Relaxed structures from a DFT study of these cases:
- Cu in place of one Al atom in the top plane of the Al-terminated RuAl(100) surface
- Cu in place of one Al atom 2.8 Å below the Al-terminated RuAl(100) surface
- Cu in place of one Al atom 5.8 Å below the Al-terminated RuAl(100) surface

They can include metastable forms, forms that only their symmetry keeps from distorting, and reference structures, such as a clean host or a free molecule. Many lattices were held, and may come from another functional. Learned potentials proposed many of the starting structures, and made any amorphous part.

A slab (39 Al, 1 Cu and 32 Ru atoms), relaxed in rev-vdW-DF2 with the first 24 atoms held:
72
Lattice="8.4615 0 0 0 8.4615 0 0 0 25.5" pbc="T T F"
Al 0 0 5.5
Al 4.231 0 5.5
Al 2.115 2.115 5.5
Al 6.346 2.115 5.5
Al 0 4.231 5.5
Al 4.231 4.231 5.5
Al 2.115 6.346 5.5
Al 6.346 6.346 5.5
Ru 2.115 0 6.996
Ru 6.346 0 6.996
Ru 0 2.115 6.996
Ru 4.231 2.115 6.996
Ru 2.115 4.231 6.996
Ru 6.346 4.231 6.996
Ru 0 6.346 6.996
Ru 4.231 6.346 6.996
Al 0 0 8.492
Al 4.231 0 8.492
Al 2.115 2.115 8.492
Al 6.346 2.115 8.492
Al 0 4.231 8.492
Al 4.231 4.231 8.492
Al 2.115 6.346 8.492
Al 6.346 6.346 8.492
Ru 2.115 0 9.99
Ru 6.346 0 9.989
Ru 0 2.115 9.987
Ru 4.231 2.116 9.989
Ru 2.116 4.231 9.987
Ru 6.346 4.231 9.987
Ru 0 6.347 9.987
Ru 4.231 6.346 9.989
Al -0.001 0.001 11.477
Al 4.23 0.001 11.476
Al 2.115 2.116 11.477
Al 6.345 2.116 11.477
Al 0 4.231 11.476
Al 4.23 4.232 11.477
Al 2.115 6.347 11.477
Al 6.345 6.347 11.477
Ru 2.111 0.002 12.969
Ru 6.349 0.001 12.969
Ru 4.23 2.12 12.969
Ru 8.461 2.119 12.969
Ru 2.113 4.232 12.969
Ru 6.348 4.232 12.968
Ru -0.001 6.345 12.968
Ru 4.23 6.344 12.969
Al -0.001 0.002 14.456
Al 4.23 0.002 14.455
Al 2.107 2.124 14.454
Al 6.352 2.124 14.454
Al 4.23 4.233 14.457
Al 8.461 4.233 14.458
Al 2.107 6.341 14.454
Al 6.353 6.341 14.454
Ru 2.137 0.002 15.969
Ru 6.323 0.002 15.969
Ru 4.23 2.095 15.969
Ru 8.46 2.122 16.018
Ru 2.11 4.233 16.018
Ru 6.35 4.233 16.019
Ru 8.461 6.344 16.019
Ru 4.23 6.371 15.969
Al -0.001 0.003 17.233
Al 4.23 4.233 17.234
Al 2.156 2.075 17.285
Al 6.303 2.075 17.285
Al -0.001 4.233 17.287
Al 2.156 6.39 17.285
Al 6.303 6.39 17.285
Cu 4.23 0.002 17.469

A slab (39 Al, 1 Cu and 32 Ru atoms), relaxed in rev-vdW-DF2 with the first 24 atoms held:
72
Lattice="8.4615 0 0 0 8.4615 0 0 0 25.5" pbc="T T F"
Al 0 0 5.5
Al 4.231 0 5.5
Al 2.115 2.115 5.5
Al 6.346 2.115 5.5
Al 0 4.231 5.5
Al 4.231 4.231 5.5
Al 2.115 6.346 5.5
Al 6.346 6.346 5.5
Ru 2.115 0 6.996
Ru 6.346 0 6.996
Ru 0 2.115 6.996
Ru 4.231 2.115 6.996
Ru 2.115 4.231 6.996
Ru 6.346 4.231 6.996
Ru 0 6.346 6.996
Ru 4.231 6.346 6.996
Al 0 0 8.492
Al 4.231 0 8.492
Al 2.115 2.115 8.492
Al 6.346 2.115 8.492
Al 0 4.231 8.492
Al 4.231 4.231 8.492
Al 2.115 6.346 8.492
Al 6.346 6.346 8.492
Ru 2.114 0 9.987
Ru 6.346 0 9.987
Ru 0 2.118 9.986
Ru 4.23 2.116 9.987
Ru 2.113 4.231 9.986
Ru 6.348 4.231 9.986
Ru 0 6.344 9.986
Ru 4.23 6.346 9.987
Al 4.229 0.001 11.481
Al 8.46 0.001 11.472
Al 2.117 2.114 11.476
Al 6.342 2.114 11.476
Al 4.229 4.232 11.472
Al 8.46 4.232 11.482
Al 2.117 6.349 11.476
Al 6.342 6.35 11.476
Ru 2.127 0.001 12.975
Ru 6.33 0.001 12.974
Ru 4.229 2.103 12.975
Ru 8.459 2.113 12.958
Ru 2.117 4.232 12.958
Ru 6.339 4.232 12.957
Ru 4.229 6.362 12.975
Ru 8.459 6.352 12.958
Al 8.458 0.002 14.44
Al 2.112 2.118 14.446
Al 6.344 2.118 14.446
Al 4.227 4.233 14.44
Al 8.457 4.233 14.438
Al 2.112 6.347 14.446
Al 6.343 6.348 14.446
Cu 4.228 0.002 14.467
Ru 2.107 0.003 15.996
Ru 6.345 0.003 15.996
Ru 4.226 2.122 15.996
Ru 8.457 2.121 16.005
Ru 2.107 4.234 16.005
Ru 6.344 4.234 16.004
Ru 4.226 6.346 15.996
Ru 8.456 6.346 16.004
Al 4.226 0.003 17.234
Al 8.457 0.003 17.251
Al 2.114 2.115 17.259
Al 6.338 2.116 17.259
Al 4.226 4.234 17.25
Al 8.456 4.234 17.26
Al 2.113 6.352 17.259
Al 6.338 6.352 17.259

A slab (39 Al, 1 Cu and 32 Ru atoms), relaxed in rev-vdW-DF2 with the first 24 atoms held:
72
Lattice="8.4615 0 0 0 8.4615 0 0 0 25.5" pbc="T T F"
Al 0 0 5.5
Al 4.231 0 5.5
Al 2.115 2.115 5.5
Al 6.346 2.115 5.5
Al 0 4.231 5.5
Al 4.231 4.231 5.5
Al 2.115 6.346 5.5
Al 6.346 6.346 5.5
Ru 2.115 0 6.996
Ru 6.346 0 6.996
Ru 0 2.115 6.996
Ru 4.231 2.115 6.996
Ru 2.115 4.231 6.996
Ru 6.346 4.231 6.996
Ru 0 6.346 6.996
Ru 4.231 6.346 6.996
Al 0 0 8.492
Al 4.231 0 8.492
Al 2.115 2.115 8.492
Al 6.346 2.115 8.492
Al 0 4.231 8.492
Al 4.231 4.231 8.492
Al 2.115 6.346 8.492
Al 6.346 6.346 8.492
Ru 2.103 0.001 9.997
Ru 6.357 0 9.997
Ru -0.001 2.104 9.997
Ru 4.23 2.112 9.976
Ru 2.111 4.231 9.976
Ru 6.35 4.231 9.976
Ru -0.001 6.359 9.997
Ru 4.23 6.35 9.976
Al 4.229 0.001 11.469
Cu 8.46 0.001 11.472
Al 2.122 2.125 11.471
Al 6.337 2.125 11.471
Al 4.229 4.232 11.473
Al 8.46 4.232 11.47
Al 2.122 6.339 11.471
Al 6.336 6.339 11.471
Ru 2.105 0.002 12.944
Ru 6.352 0.002 12.944
Ru 8.459 2.109 12.945
Ru 8.458 6.356 12.944
Ru 4.229 2.111 12.971
Ru 2.107 4.233 12.97
Ru 6.35 4.232 12.971
Ru 4.228 6.354 12.97
Al 4.228 0.002 14.448
Al 8.458 0.003 14.433
Al 2.108 2.114 14.442
Al 6.347 2.113 14.442
Al 4.228 4.233 14.44
Al 8.459 4.233 14.447
Al 2.108 6.353 14.441
Al 6.347 6.352 14.442
Ru 2.113 0.003 16
Ru 6.34 0.003 16.001
Ru 4.227 2.118 16.005
Ru 8.457 2.12 16.001
Ru 2.111 4.234 16.004
Ru 6.342 4.233 16.004
Ru 4.227 6.349 16.004
Ru 8.457 6.347 16
Al 4.227 0.002 17.261
Al 8.458 0.002 17.252
Al 2.11 2.117 17.261
Al 6.344 2.116 17.262
Al 4.227 4.233 17.26
Al 8.458 4.234 17.261
Al 6.345 6.35 17.261
Al 2.11 6.35 17.26
